Relaxed point defects in Zn2SiO4 (Pnma)

Each is one defect in a periodic cell, named by the atoms that it adds and removes. Nearby atoms may have rearranged, and its site needn't be the most stable one. Unless it was free, the lattice is the bulk crystal's, which may come from another functional.

One Zn vacancy (O64Si16Zn31, charge -2), loosely relaxed in r2SCAN:
111
Lattice="0 -6.6566 -10.1274 0 6.6566 -10.1274 10.2791 -6.6566 0" pbc="T T T"
O 8.663 -6.298 -19.147
Si 9.325 -4.933 -18.556
Zn 6.677 -3.306 -18.558
O 1.026 -1.733 -18.466
O 9.196 -4.928 -16.927
Si 0.916 -1.674 -16.882
Zn 3.5 -3.33 -16.828
O 6.803 -2.981 -16.628
O 4.493 -1.685 -16.451
O 9.653 -8.308 -16.314
O 1.669 -0.352 -16.251
O 1.65 -2.999 -16.217
Zn 8.688 -6.635 -16.087
Zn 8.673 -3.268 -16.039
Si 6.061 -1.644 -16.037
O 3.99 -5.015 -15.91
O 6.306 -1.627 -14.425
Si 4.185 -5.01 -14.285
Zn 1.576 -3.338 -14.308
Zn 1.637 -0.037 -14.332
O 8.578 -6.303 -14.139
O 8.616 -3.641 -14.12
O 0.617 1.618 -13.971
O 5.759 -4.966 -13.855
O 3.492 -6.355 -13.672
O 3.44 -3.68 -13.704
O 3.496 0.307 -13.696
Zn 6.723 -6.636 -13.531
Si 9.327 -4.988 -13.525
Zn 6.739 -3.299 -13.511
O 1.11 -1.672 -13.393
Zn 6.794 0.014 -13.4
O 9.114 -4.967 -11.905
Zn 3.495 -3.388 -11.766
Si 0.93 -1.667 -11.768
Zn 3.611 -0.042 -11.767
Zn 3.452 -6.69 -11.667
O 6.826 -9.648 -11.618
O 6.806 -6.981 -11.609
O 6.826 -2.898 -11.61
O 6.471 -0.19 -11.557
O 4.521 -8.335 -11.475
O 9.645 -8.308 -11.302
O 4.424 -1.765 -11.348
O 9.685 -1.643 -11.338
O 1.636 -3.018 -11.192
O 1.691 -0.344 -11.193
O 1.718 3.665 -11.225
Zn 8.677 -10.012 -10.953
Si 6.083 -8.321 -11.015
Zn 8.663 -6.641 -10.978
Zn 8.677 -3.237 -10.988
Si 6.018 -1.612 -10.986
O 4.029 -5.02 -10.88
O 3.971 1.659 -10.851
O 6.293 -8.315 -9.398
O 6.253 -1.647 -9.364
Si 4.275 -5.049 -9.258
Zn 1.619 -3.395 -9.26
Zn 1.609 -0.008 -9.269
Zn 1.58 3.39 -9.272
Si 4.18 1.661 -9.232
O 8.578 -6.313 -9.052
O 0.525 -4.946 -9.079
O 8.654 -3.641 -9.068
O 8.533 -10.271 -9.003
O 5.867 -4.879 -8.901
O 0.632 1.645 -8.946
O 5.742 1.676 -8.775
O 3.855 -6.477 -8.685
O 3.455 -3.769 -8.635
Zn 6.809 0.035 -8.586
O 3.471 0.311 -8.643
O 3.444 2.982 -8.628
Zn 6.653 -6.616 -8.47
Si 9.35 -4.992 -8.477
Zn 6.809 -3.267 -8.469
O 1.166 -1.681 -8.347
Zn 3.456 -6.7 -6.861
O 9.165 -4.993 -6.848
Zn 3.56 -3.368 -6.734
Si 0.962 -1.672 -6.726
Zn 3.57 -0.027 -6.718
O 6.823 -0.321 -6.588
O 6.793 -6.98 -6.543
O 6.865 -2.998 -6.524
O 4.545 -1.699 -6.4
O 9.674 -8.287 -6.273
O 1.674 -3.029 -6.156
O 1.715 -0.363 -6.107
Si 6.12 -1.657 -5.968
Zn 8.65 -6.64 -5.911
Zn 8.729 -3.338 -5.894
O 3.968 -5.047 -5.821
O 6.309 -1.649 -4.341
Si 4.22 -5.031 -4.211
Zn 1.622 -3.418 -4.243
Zn 1.632 -0.044 -4.159
O 8.614 -6.329 -3.97
O 8.641 -3.684 -3.955
O 0.644 1.623 -3.873
O 5.793 -4.988 -3.804
O 3.485 -3.692 -3.614
Zn 6.757 -3.335 -3.422
O 1.112 -1.767 -3.367
Si 9.376 -5.022 -3.347
O 9.283 -4.981 -1.724
Zn 3.561 -3.35 -1.684
Si 0.933 -1.714 -1.739
O 1.542 -0.275 -1.27
Zn 10.06 -6.372 -0.393

One Zn vacancy (O64Si16Zn31, charge -1, atomic moments summing to 0.9 μB), loosely relaxed in r2SCAN:
111
Lattice="0 -6.6566 -10.1274 0 6.6566 -10.1274 10.2791 -6.6566 0" pbc="T T T"
O 8.671 -6.305 -19.148
Si 9.324 -4.932 -18.557
Zn 6.675 -3.308 -18.558
O 1.017 -1.734 -18.467
O 9.2 -4.936 -16.929
Si 0.919 -1.675 -16.87
Zn 3.515 -3.336 -16.829
O 6.802 -2.982 -16.629
O 4.498 -1.679 -16.462
O 9.653 -8.313 -16.323
O 1.673 -0.347 -16.26
O 1.663 -2.995 -16.221
Zn 8.686 -6.636 -16.078
Zn 8.676 -3.273 -16.041
Si 6.068 -1.642 -16.039
O 3.994 -5.018 -15.914
O 6.301 -1.626 -14.425
Si 4.187 -5.014 -14.29
Zn 1.578 -3.344 -14.312
Zn 1.63 -0.033 -14.332
O 8.581 -6.306 -14.136
O 8.617 -3.641 -14.12
O 0.619 1.619 -13.973
O 5.758 -4.972 -13.851
O 3.484 -6.351 -13.672
O 3.444 -3.681 -13.709
O 3.493 0.303 -13.699
Zn 6.726 -6.64 -13.524
Si 9.329 -4.988 -13.527
Zn 6.74 -3.307 -13.525
O 1.113 -1.675 -13.399
Zn 6.794 0.017 -13.419
O 9.12 -4.966 -11.904
Zn 3.493 -3.387 -11.784
Si 0.928 -1.668 -11.775
Zn 3.59 -0.034 -11.768
Zn 3.445 -6.689 -11.683
O 6.812 -9.648 -11.613
O 6.808 -6.977 -11.6
O 6.831 -2.904 -11.615
O 6.465 -0.204 -11.568
O 4.513 -8.324 -11.464
O 4.427 -1.76 -11.356
O 9.645 -8.317 -11.306
O 9.682 -1.642 -11.327
O 1.649 -3.012 -11.193
O 1.686 -0.343 -11.195
O 1.721 3.677 -11.219
Zn 8.661 -10.011 -10.956
Si 6.079 -8.316 -11.01
Zn 8.673 -6.645 -10.984
Zn 8.682 -3.246 -10.99
Si 6.018 -1.633 -10.983
O 4.017 -5.016 -10.875
O 3.973 1.661 -10.859
O 6.284 -8.311 -9.392
O 6.26 -1.656 -9.366
Si 4.271 -5.027 -9.261
Zn 1.607 -3.385 -9.262
Zn 1.604 -0.005 -9.269
Zn 1.594 3.385 -9.273
Si 4.183 1.66 -9.239
O 8.587 -6.31 -9.055
O 0.526 -4.948 -9.085
O 8.645 -3.645 -9.069
O 8.529 -10.278 -9.008
O 5.86 -4.89 -8.885
O 0.635 1.656 -8.944
O 5.747 1.67 -8.786
O 3.854 -6.463 -8.665
O 3.469 0.312 -8.653
O 3.446 -3.766 -8.629
Zn 6.812 0.034 -8.579
O 3.452 2.985 -8.632
Zn 6.686 -6.626 -8.471
Si 9.356 -4.99 -8.471
Zn 6.813 -3.269 -8.451
O 1.161 -1.68 -8.351
Zn 3.473 -6.698 -6.825
O 9.163 -4.989 -6.844
Zn 3.557 -3.358 -6.721
Si 0.96 -1.673 -6.729
Zn 3.566 -0.026 -6.728
O 6.831 -0.327 -6.593
O 6.798 -6.976 -6.544
O 6.864 -3 -6.52
O 4.547 -1.695 -6.406
O 9.672 -8.291 -6.277
O 1.673 -3.03 -6.158
O 1.712 -0.361 -6.114
Si 6.119 -1.656 -5.965
Zn 8.662 -6.644 -5.909
Zn 8.724 -3.341 -5.876
O 3.977 -5.045 -5.822
O 6.308 -1.648 -4.339
Si 4.217 -5.031 -4.208
Zn 1.617 -3.411 -4.243
Zn 1.628 -0.042 -4.17
O 8.616 -6.332 -3.967
O 8.633 -3.686 -3.944
O 0.64 1.624 -3.873
O 5.79 -4.993 -3.794
O 3.483 -3.691 -3.616
Zn 6.747 -3.332 -3.417
O 1.107 -1.761 -3.362
Si 9.375 -5.022 -3.342
O 9.28 -4.989 -1.716
Zn 3.566 -3.343 -1.688
Si 0.932 -1.709 -1.737
O 1.534 -0.268 -1.257
Zn 10.049 -6.367 -0.398

One Si vacancy (O64Si15Zn32, charge -4), loosely relaxed in r2SCAN:
111
Lattice="0 -6.6566 -10.1274 0 6.6566 -10.1274 10.2791 -6.6566 0" pbc="T T T"
Si 9.267 -4.98 -18.583
Zn 6.696 -3.271 -18.562
O 1.007 -1.698 -18.461
O 9.036 -4.974 -16.969
Si 0.95 -1.667 -16.832
O 6.813 -2.981 -16.643
Zn 3.558 -3.478 -16.528
O 4.492 -1.699 -16.531
O 9.68 -8.242 -16.317
O 1.749 -0.342 -16.316
O 1.6 -3.019 -16.219
Si 6.044 -1.658 -16.064
Zn 8.624 -6.638 -16.029
Zn 8.691 -3.284 -16.021
O 3.991 -5.143 -15.759
O 6.27 -1.653 -14.442
Zn 1.649 -0.017 -14.388
Zn 1.656 -3.357 -14.228
O 8.585 -6.338 -14.102
O 8.609 -3.669 -14.106
O 0.627 1.626 -13.986
O 5.826 -4.999 -13.928
O 3.5 -3.53 -13.912
Si 4.148 -5.041 -13.837
O 3.493 0.35 -13.749
Zn 6.692 0.029 -13.56
Zn 6.659 -6.653 -13.535
Si 9.344 -5.011 -13.532
Zn 6.671 -3.352 -13.53
O 1.098 -1.626 -13.414
O 4.158 -4.968 -11.97
O 9.163 -5.001 -11.905
Si 0.943 -1.682 -11.785
Zn 3.546 0.011 -11.802
O 6.821 -9.67 -11.584
O 6.817 -7.017 -11.613
O 6.871 -2.925 -11.62
O 6.821 -0.26 -11.629
O 4.515 -8.359 -11.355
O 4.551 -1.612 -11.425
O 9.657 -1.645 -11.351
O 9.637 -8.28 -11.347
O 1.622 -6.947 -11.186
O 1.551 -3.058 -11.209
O 1.706 -0.371 -11.162
O 1.677 3.687 -11.146
Zn 8.714 -9.958 -10.992
Si 6.088 -8.331 -10.98
Zn 8.649 -6.65 -10.964
Zn 3.652 -6.522 -11.002
Zn 3.635 -3.422 -11.019
Zn 8.717 -3.314 -11.032
Si 6.114 -1.609 -11.018
Zn 8.687 -0.001 -10.984
O 3.918 1.691 -10.804
O 6.339 -8.255 -9.365
O 6.389 -1.607 -9.409
Zn 1.543 -6.646 -9.215
Zn 1.519 -3.325 -9.172
Zn 1.679 -0.07 -9.201
Si 4.146 1.676 -9.167
Zn 1.637 3.327 -9.203
O 8.554 -10.303 -9.068
O 8.533 -6.25 -9.063
O 8.75 -3.593 -9.094
O 3.385 -3.248 -9.097
O 8.541 0.348 -9.06
O 3.43 -6.537 -8.967
O 0.543 -4.997 -8.892
O 0.658 1.614 -8.945
O 5.745 1.716 -8.809
O 3.503 0.305 -8.567
Zn 6.538 -6.473 -8.471
Si 9.376 -4.979 -8.49
O 5.778 -4.773 -8.464
Zn 6.888 -3.277 -8.492
O 3.438 2.981 -8.505
O 0.904 -1.627 -8.352
Zn 6.666 0.045 -8.429
Zn 4.261 -3.864 -7.563
Zn 3.587 -6.699 -7.079
O 9.192 -4.953 -6.862
Si 0.835 -1.703 -6.717
O 6.751 -6.97 -6.528
O 6.988 -2.947 -6.515
O 4.592 -1.859 -6.518
O 6.781 -0.316 -6.519
Zn 3.613 -0.124 -6.522
O 9.54 -8.235 -6.249
O 1.353 -3.134 -6.2
O 1.665 -0.446 -6.102
Zn 8.599 -6.586 -5.965
Si 6.096 -1.703 -5.959
O 3.999 -5.057 -5.934
Zn 8.8 -3.297 -5.891
Si 4.178 -4.984 -4.316
Zn 1.608 -3.327 -4.327
O 6.267 -1.682 -4.326
Zn 1.708 -0.03 -4.16
O 8.556 -6.283 -4.013
O 8.632 -3.635 -3.964
O 0.615 1.627 -3.868
O 5.75 -4.956 -3.835
O 3.447 -3.676 -3.65
O 3.505 0.108 -3.617
Si 9.347 -4.995 -3.398
Zn 6.741 -3.324 -3.405
O 1.108 -1.723 -3.278
O 9.142 -4.989 -1.775
Zn 3.513 -3.306 -1.708
Si 0.962 -1.639 -1.658

One Si vacancy (O64Si15Zn32, charge -3, atomic moments summing to 0.9 μB), loosely relaxed in r2SCAN:
111
Lattice="0 -6.6566 -10.1274 0 6.6566 -10.1274 10.2791 -6.6566 0" pbc="T T T"
Si 9.257 -4.976 -18.587
Zn 6.697 -3.261 -18.564
O 1.03 -1.703 -18.456
O 9.033 -4.974 -16.974
Si 0.953 -1.667 -16.827
O 6.81 -2.987 -16.64
Zn 3.543 -3.47 -16.536
O 4.494 -1.701 -16.538
O 9.68 -8.242 -16.323
O 1.752 -0.344 -16.311
O 1.603 -3.021 -16.21
Si 6.047 -1.659 -16.066
Zn 8.622 -6.638 -16.038
Zn 8.693 -3.281 -16.032
O 3.958 -5.163 -15.719
O 6.271 -1.654 -14.443
Zn 1.654 -0.008 -14.386
Zn 1.642 -3.332 -14.222
O 8.583 -6.332 -14.111
O 8.624 -3.664 -14.115
O 0.634 1.629 -13.986
Si 4.157 -4.993 -13.887
O 5.822 -4.985 -13.91
O 3.51 -3.484 -13.925
O 3.471 -6.498 -13.766
O 3.5 0.349 -13.743
Zn 6.704 0.027 -13.562
Zn 6.675 -6.648 -13.541
Si 9.351 -5.01 -13.536
Zn 6.711 -3.34 -13.537
O 1.096 -1.615 -13.408
O 4.046 -5.021 -12.022
O 9.163 -5.002 -11.91
Si 0.936 -1.668 -11.781
Zn 3.551 0.007 -11.803
O 6.808 -9.654 -11.589
O 6.804 -6.998 -11.615
O 6.862 -2.95 -11.612
O 6.812 -0.284 -11.631
O 4.505 -8.339 -11.357
O 4.538 -1.644 -11.418
O 9.659 -1.647 -11.353
O 9.636 -8.278 -11.335
O 1.625 -6.952 -11.176
O 1.56 -3.045 -11.209
O 1.712 -0.367 -11.158
Zn 3.598 -3.413 -11.088
O 1.686 3.684 -11.142
Zn 8.695 -9.954 -10.997
Si 6.081 -8.316 -10.98
Zn 8.642 -6.644 -10.966
Zn 8.721 -3.319 -11.033
Si 6.109 -1.63 -11.015
Zn 8.682 -0.005 -10.987
Zn 3.634 -6.547 -10.945
O 3.918 1.684 -10.791
O 6.325 -8.243 -9.364
O 6.372 -1.617 -9.404
Zn 1.505 -6.649 -9.205
Zn 1.505 -3.336 -9.18
Zn 1.673 -0.054 -9.21
Si 4.155 1.669 -9.159
Zn 1.64 3.321 -9.205
O 8.55 -10.297 -9.072
O 8.541 -6.248 -9.062
O 8.765 -3.59 -9.093
O 3.389 -3.397 -9.141
O 8.54 0.347 -9.065
O 3.403 -6.503 -8.952
O 0.534 -4.994 -8.897
O 0.666 1.614 -8.936
O 5.748 1.715 -8.795
O 3.51 0.294 -8.56
Zn 6.561 -6.463 -8.463
Si 9.382 -4.978 -8.485
O 5.784 -4.766 -8.466
Zn 6.911 -3.28 -8.494
O 3.436 2.96 -8.477
Zn 6.672 0.04 -8.437
O 0.976 -1.641 -8.347
Zn 4.306 -3.842 -7.532
Zn 3.586 -6.689 -7.05
O 9.198 -4.954 -6.858
Si 0.859 -1.713 -6.713
Zn 3.607 -0.14 -6.562
O 6.759 -6.973 -6.528
O 6.99 -2.95 -6.514
O 4.593 -1.874 -6.544
O 6.767 -0.312 -6.521
O 9.561 -8.239 -6.269
O 1.391 -3.135 -6.196
O 1.68 -0.447 -6.089
Zn 8.608 -6.592 -5.968
Si 6.098 -1.707 -5.966
O 4.006 -5.055 -5.926
Zn 8.802 -3.298 -5.889
Si 4.189 -4.986 -4.307
Zn 1.623 -3.335 -4.322
O 6.238 -1.672 -4.331
Zn 1.635 -0.025 -4.165
O 8.573 -6.284 -4.014
O 8.629 -3.628 -3.961
O 5.761 -4.959 -3.83
O 0.62 1.646 -3.849
O 3.461 -3.674 -3.641
Si 9.342 -4.986 -3.392
Zn 6.734 -3.316 -3.408
O 1.13 -1.718 -3.272
O 9.132 -4.987 -1.771
Zn 3.523 -3.314 -1.701
Si 0.965 -1.645 -1.651

One interstitial O atom (O65Si16Zn32, charge -2), loosely relaxed in r2SCAN:
113
Lattice="0 -6.6566 -10.1274 0 6.6566 -10.1274 10.2791 -6.6566 0" pbc="T T T"
Si 9.341 -5.009 -18.605
Zn 6.732 -3.327 -18.609
O 1.116 -1.651 -18.487
O 9.167 -5.011 -16.982
Si 0.947 -1.642 -16.859
Zn 3.608 -3.31 -16.816
O 6.958 -2.924 -16.773
O 4.531 -1.568 -16.791
O 9.656 -8.317 -16.406
O 1.676 -2.965 -16.262
O 1.656 -0.293 -16.267
Zn 8.679 -6.659 -16.048
O 3.789 -5.105 -16.014
Zn 8.676 -3.333 -16.04
Si 5.925 -1.916 -15.92
O 5.072 -3.283 -15.193
Si 4.336 -4.729 -14.475
O 6.495 -1.56 -14.38
Zn 1.597 -3.319 -14.341
Zn 1.597 0.006 -14.333
O 8.619 -6.354 -14.116
O 8.61 -3.679 -14.115
O 0.624 1.664 -13.971
O 3.619 -6.268 -13.849
O 5.78 -5.052 -13.685
O 3.464 0.335 -13.715
O 3.285 -3.781 -13.578
Zn 6.677 -3.322 -13.56
Zn 6.705 -6.681 -13.534
Si 9.331 -5.008 -13.521
O 1.107 -1.642 -13.401
Zn 3.617 -6.555 -11.967
O 9.158 -5.002 -11.894
Zn 3.542 -3.323 -11.765
Si 0.932 -1.642 -11.778
Zn 3.541 -0.003 -11.782
O 6.809 -9.667 -11.594
O 6.835 -7.012 -11.606
O 6.849 -2.96 -11.59
O 6.806 -0.277 -11.55
O 4.522 -8.288 -11.489
O 4.531 -1.652 -11.444
O 9.649 -8.295 -11.317
O 9.692 -1.634 -11.347
O 1.737 -6.956 -11.232
O 1.663 -2.961 -11.162
O 1.666 -0.305 -11.188
O 1.673 3.685 -11.185
Zn 8.687 -9.966 -11
Si 6.077 -8.319 -11.01
Zn 8.642 -6.645 -10.95
Zn 8.704 -3.307 -11.007
Si 6.1 -1.644 -10.998
Zn 8.691 0.014 -11.015
O 4.039 -4.98 -10.865
O 4.002 1.673 -10.886
O 6.256 -8.329 -9.397
O 6.275 -1.67 -9.369
Zn 1.62 -6.664 -9.309
Si 4.198 -4.988 -9.25
Zn 1.589 -3.341 -9.253
Si 4.175 1.646 -9.256
Zn 1.584 -0.009 -9.242
Zn 1.576 3.313 -9.247
O 8.609 -10.344 -9.09
O 8.603 -3.678 -9.069
O 8.609 0.311 -9.07
O 8.537 -6.348 -9.029
O 0.623 -5.009 -8.941
O 0.585 1.639 -8.914
O 5.749 -5.023 -8.757
O 5.745 1.656 -8.813
O 3.425 -6.287 -8.66
O 3.471 -3.637 -8.67
O 3.471 0.275 -8.71
O 3.425 2.96 -8.662
Zn 6.73 -3.361 -8.482
Zn 6.734 0.008 -8.474
Si 9.295 -5.028 -8.447
Zn 6.655 -6.754 -8.286
O 1.093 -1.682 -8.344
O 9.099 -5.033 -6.827
Zn 3.526 -0.082 -6.753
Zn 3.56 -6.621 -6.732
Zn 3.509 -3.333 -6.737
Si 0.906 -1.672 -6.714
O 6.846 -3.006 -6.554
O 6.816 -0.336 -6.543
O 6.691 -7.058 -6.409
O 4.543 -1.714 -6.43
O 9.643 -8.324 -6.238
O 1.658 -0.355 -6.152
O 1.647 -3.018 -6.137
Si 6.099 -1.683 -5.96
Zn 8.515 -6.742 -5.885
Zn 8.708 -3.343 -5.935
O 3.98 -4.963 -5.787
O 6.298 -1.692 -4.342
Si 4.18 -4.973 -4.169
Zn 1.573 -3.31 -4.195
Zn 1.784 0.095 -4.239
O 8.621 -6.303 -3.969
O 8.632 -3.64 -3.994
O 0.634 1.665 -3.894
O 5.738 -4.946 -3.704
O 3.434 -3.651 -3.572
Zn 6.751 -6.581 -3.381
Si 9.373 -4.984 -3.413
Zn 6.77 -3.324 -3.397
O 1.186 -1.618 -3.304
O 9.186 -4.968 -1.783
Si 0.982 -1.623 -1.685
Zn 3.546 -3.293 -1.644

One interstitial O atom (O65Si16Zn32, charge -1, atomic moments summing to 0.9 μB), loosely relaxed in r2SCAN:
113
Lattice="0 -6.6566 -10.1274 0 6.6566 -10.1274 10.2791 -6.6566 0" pbc="T T T"
Si 9.339 -5.004 -18.601
Zn 6.734 -3.333 -18.622
O 1.128 -1.658 -18.48
O 9.16 -5.005 -16.978
Zn 3.577 -3.293 -16.855
Si 0.949 -1.649 -16.855
O 4.535 -1.553 -16.788
O 6.896 -2.986 -16.737
O 9.662 -8.324 -16.397
O 1.691 -2.971 -16.251
O 1.66 -0.302 -16.262
Zn 8.684 -3.331 -16.054
Zn 8.684 -6.663 -16.05
O 3.904 -5.094 -16.017
Si 5.963 -1.831 -15.985
O 5.033 -3.29 -15.223
Si 4.3 -4.817 -14.421
O 6.352 -1.596 -14.378
Zn 1.584 -3.323 -14.328
Zn 1.594 0.009 -14.33
O 8.616 -6.343 -14.119
O 8.608 -3.671 -14.125
O 0.623 1.67 -13.977
O 3.547 -6.249 -13.814
O 5.781 -5.05 -13.713
O 3.465 0.332 -13.725
O 3.352 -3.706 -13.616
Zn 6.728 -6.686 -13.519
Si 9.334 -5.001 -13.524
Zn 6.725 -3.343 -13.523
Zn 6.741 0.054 -13.509
O 1.114 -1.648 -13.404
Zn 3.599 -6.586 -11.919
O 9.148 -4.993 -11.899
Si 0.933 -1.646 -11.781
Zn 3.543 0.002 -11.792
Zn 3.541 -3.314 -11.749
O 6.808 -9.663 -11.589
O 6.832 -7.002 -11.593
O 6.847 -2.966 -11.585
O 6.809 -0.29 -11.563
O 4.524 -8.292 -11.487
O 4.531 -1.651 -11.45
O 9.651 -8.299 -11.319
O 9.686 -1.638 -11.34
O 1.725 -6.963 -11.228
O 1.662 -2.974 -11.173
O 1.673 -0.312 -11.195
O 1.675 3.678 -11.191
Zn 8.686 -9.968 -10.996
Si 6.079 -8.317 -11.003
Zn 8.654 -6.644 -10.955
Zn 8.706 -3.309 -10.99
Si 6.096 -1.646 -10.994
Zn 8.688 0.01 -11.001
O 4.044 -4.978 -10.877
O 4.005 1.673 -10.887
O 6.253 -8.327 -9.387
O 6.274 -1.668 -9.368
Zn 1.604 -6.664 -9.304
Si 4.197 -4.988 -9.258
Zn 1.59 -3.339 -9.255
Zn 1.587 -0.005 -9.257
Si 4.182 1.647 -9.26
Zn 1.578 3.314 -9.259
O 8.61 -10.331 -9.078
O 8.604 -3.669 -9.059
O 8.604 0.318 -9.064
O 8.548 -6.341 -9.03
O 0.621 -5.004 -8.937
O 0.592 1.644 -8.92
O 5.748 -5.017 -8.757
O 5.748 1.655 -8.805
O 3.423 -6.291 -8.676
O 3.472 -3.637 -8.676
O 3.471 0.284 -8.704
O 3.431 2.962 -8.663
Si 9.306 -5.018 -8.45
Zn 6.731 -3.354 -8.474
Zn 6.735 0.004 -8.462
Zn 6.674 -6.724 -8.327
O 1.11 -1.674 -8.345
O 9.119 -5.02 -6.828
Zn 3.528 -0.079 -6.765
Zn 3.535 -6.605 -6.747
Zn 3.524 -3.331 -6.742
Si 0.922 -1.669 -6.719
O 6.838 -3.005 -6.545
O 6.816 -0.333 -6.532
O 6.759 -7.068 -6.435
O 4.538 -1.703 -6.415
O 9.651 -8.325 -6.248
O 1.661 -3.009 -6.137
O 1.668 -0.345 -6.145
Zn 8.583 -6.707 -5.901
Zn 8.695 -3.337 -5.93
Si 6.097 -1.68 -5.949
O 3.989 -4.966 -5.797
O 6.289 -1.684 -4.329
Si 4.185 -4.976 -4.177
Zn 1.587 -3.318 -4.198
Zn 1.712 0.058 -4.22
O 8.608 -6.318 -3.973
O 8.618 -3.651 -3.993
O 0.625 1.665 -3.881
O 5.745 -4.961 -3.717
O 3.445 -3.652 -3.578
Si 9.355 -4.99 -3.406
Zn 6.755 -3.326 -3.391
O 1.168 -1.633 -3.3
O 9.169 -4.976 -1.779
Zn 3.547 -3.3 -1.651
Si 0.973 -1.634 -1.679

One interstitial Zn atom (O64Si16Zn33, charge +2), relaxed in r2SCAN:
113
Lattice="0 -6.6566 -10.1274 0 6.6566 -10.1274 10.2791 -6.6566 0" pbc="T T T"
Si 9.353 -5.031 -18.627
Zn 6.716 -3.365 -18.649
O 1.134 -1.674 -18.486
O 9.182 -5.028 -16.999
Zn 3.55 -3.335 -16.856
Si 0.952 -1.672 -16.858
O 6.815 -3.014 -16.706
O 4.53 -1.673 -16.474
O 9.671 -8.328 -16.382
O 1.683 -3.008 -16.266
O 1.682 -0.335 -16.266
Zn 8.634 -3.405 -16.177
Zn 8.682 -6.686 -16.081
Si 6.107 -1.673 -16.099
O 3.987 -5.01 -15.935
O 6.423 -1.671 -14.482
Si 4.212 -4.999 -14.32
Zn 1.618 -3.325 -14.34
Zn 1.618 -0.016 -14.339
O 8.565 -6.181 -14.192
O 8.697 -3.509 -14.104
O 0.651 1.68 -13.98
O 5.786 -4.997 -13.902
O 3.527 -6.349 -13.695
O 3.477 -3.673 -13.718
O 3.478 0.33 -13.719
Zn 6.751 -6.661 -13.53
Si 9.375 -4.95 -13.528
Zn 6.649 -3.349 -13.514
Zn 6.652 0.008 -13.515
O 1.133 -1.671 -13.412
O 9.142 -4.965 -11.922
Zn 3.58 -6.657 -11.754
Zn 3.501 -3.327 -11.784
Si 0.924 -1.672 -11.789
Zn 3.499 -0.015 -11.786
O 6.818 -9.671 -11.609
O 6.82 -6.989 -11.608
O 6.811 -2.997 -11.618
O 9.601 -1.671 -11.595
O 6.813 -0.348 -11.619
O 4.508 -1.671 -11.485
O 4.522 -8.329 -11.447
O 9.63 -8.329 -11.363
O 1.663 -6.994 -11.208
O 1.644 -3.004 -11.177
O 1.643 -0.34 -11.178
O 1.665 3.649 -11.207
Zn 8.685 -9.997 -11.004
Si 6.095 -8.33 -11.017
Zn 8.688 -6.66 -11.003
Zn 8.638 -3.342 -10.964
Si 6.061 -1.672 -11.011
Zn 8.64 0.002 -10.963
O 3.995 -4.984 -10.873
O 3.995 1.638 -10.873
O 6.297 -8.332 -9.396
O 6.271 -1.673 -9.396
Si 4.19 -4.977 -9.252
Si 4.189 1.63 -9.251
Zn 1.631 -6.657 -9.246
Zn 1.574 -3.318 -9.241
Zn 1.574 -0.03 -9.241
Zn 1.633 3.308 -9.245
O 8.598 -10.361 -9.08
O 8.598 -6.298 -9.079
O 8.623 -3.619 -9.061
O 8.622 0.273 -9.06
O 0.631 -5.011 -8.96
O 0.631 1.664 -8.961
O 5.757 -4.972 -8.806
O 5.755 1.624 -8.805
O 3.486 -6.328 -8.658
O 3.447 -3.643 -8.665
O 3.445 0.299 -8.664
O 3.488 2.983 -8.657
Zn 6.715 -6.641 -8.525
Si 9.354 -4.971 -8.5
Zn 6.733 -3.325 -8.458
Zn 6.732 -0.022 -8.456
O 0.992 -1.673 -8.291
O 9.183 -4.972 -6.872
Zn 3.55 -6.668 -6.729
Zn 3.575 -3.328 -6.749
Si 0.943 -1.672 -6.664
Zn 3.57 -0.014 -6.746
O 6.816 -6.991 -6.582
O 6.817 -3.009 -6.535
O 6.816 -0.335 -6.534
O 4.524 -1.671 -6.365
Zn 8.634 -6.597 -6.054
O 1.691 -3.009 -6.12
O 1.687 -0.333 -6.119
O 9.681 -8.329 -6
Zn 8.685 -3.313 -5.953
Si 6.095 -1.672 -5.934
O 3.987 -4.991 -5.809
O 6.326 -1.67 -4.316
Si 4.214 -5.001 -4.195
Zn 1.73 -3.404 -4.227
Zn 1.727 0.064 -4.226
O 8.566 -3.814 -4.064
O 8.7 -6.49 -3.979
O 0.65 1.637 -3.852
Zn 9.38 -8.328 -3.751
O 5.788 -5.002 -3.777
O 3.53 -3.65 -3.57
Si 9.374 -5.048 -3.403
Zn 6.751 -3.337 -3.405
O 1.084 -1.671 -3.337
O 9.141 -5.034 -1.797
Si 0.97 -1.673 -1.658
Zn 3.582 -3.347 -1.628
